Relaxed crystal structures

LuB6 (Pm-3m), relaxed in r2SCAN:
{"group": "Pm-3m", "cell": {"a": 4.066}, "sites": [["Lu", "1a", 0, 0, 0], ["B", "6f", 0.1983, 0.5, 0.5]]}

LuScB8 (Cmmm), relaxed in r2SCAN:
{"group": "Cmmm", "cell": {"a": 9.777, "b": 9.949, "c": 3.935}, "sites": [["Lu", "4g", 0.3175, 0, 0], ["Sc", "4i", 0, 0.1767, 0], ["B", "8m", 0.25, 0.25, 0.2021], ["B", "4h", 0.0873, 0, 0.5], ["B", "4j", 0, 0.4148, 0.5], ["B", "8q", 0.1412, 0.3187, 0.5], ["B", "8q", 0.1792, 0.1431, 0.5]]}

LuHfB8 (Cmmm), relaxed in r2SCAN:
{"group": "Cmmm", "cell": {"a": 9.705, "b": 9.917, "c": 3.932}, "sites": [["Lu", "4g", 0.3182, 0, 0], ["Hf", "4i", 0, 0.1709, 0], ["B", "8m", 0.25, 0.25, 0.2009], ["B", "4h", 0.0879, 0, 0.5], ["B", "4j", 0, 0.4152, 0.5], ["B", "8q", 0.1405, 0.3191, 0.5], ["B", "8q", 0.1789, 0.1432, 0.5]]}

LuZrB8 (Cmmm), no spin, relaxed in r2SCAN:
{"group": "Cmmm", "cell": {"a": 9.786, "b": 9.903, "c": 3.938}, "sites": [["Lu", "4g", 0.3187, 0, 0], ["Zr", "4i", 0, 0.1796, 0], ["B", "8m", 0.25, 0.25, 0.2013], ["B", "4h", 0.087, 0, 0.5], ["B", "4j", 0, 0.4143, 0.5], ["B", "8q", 0.1412, 0.3193, 0.5], ["B", "8q", 0.1793, 0.1428, 0.5]]}

Lu3B16 (Amm2), relaxed in r2SCAN:
{"group": "Amm2", "cell": {"a": 3.965, "b": 9.802, "c": 9.99}, "sites": [["Lu", "2a", 0, 0, 0.32], ["Lu", "4d", 0, 0.1885, 0.0056], ["B", "8f", 0.2033, 0.2583, 0.2538], ["B", "2b", 0.5, 0, 0.0943], ["B", "2b", 0.5, 0, 0.9257], ["B", "4e", 0.5, 0.4129, 0.002], ["B", "4e", 0.5, 0.3273, 0.1483], ["B", "4e", 0.5, 0.319, 0.8598], ["B", "4e", 0.5, 0.1459, 0.1877], ["B", "4e", 0.5, 0.1374, 0.8244]]}

LuScB8 (Pmc21), relaxed in r2SCAN:
{"group": "Pmc2_1", "cell": {"a": 3.935, "b": 6.973, "c": 6.975}, "sites": [["Lu", "2a", 0, 0.0686, 0.818], ["Sc", "2a", 0, 0.4283, 0.1773], ["B", "4c", 0.2022, 0.7453, -0.001], ["B", "2b", 0.5, 0.8384, 0.5866], ["B", "2b", 0.5, 0.6658, 0.414], ["B", "2b", 0.5, 0.9238, 0.0376], ["B", "2b", 0.5, 0.5687, 0.9613], ["B", "2b", 0.5, 0.7086, 0.1769], ["B", "2b", 0.5, 0.785, 0.8217]]}
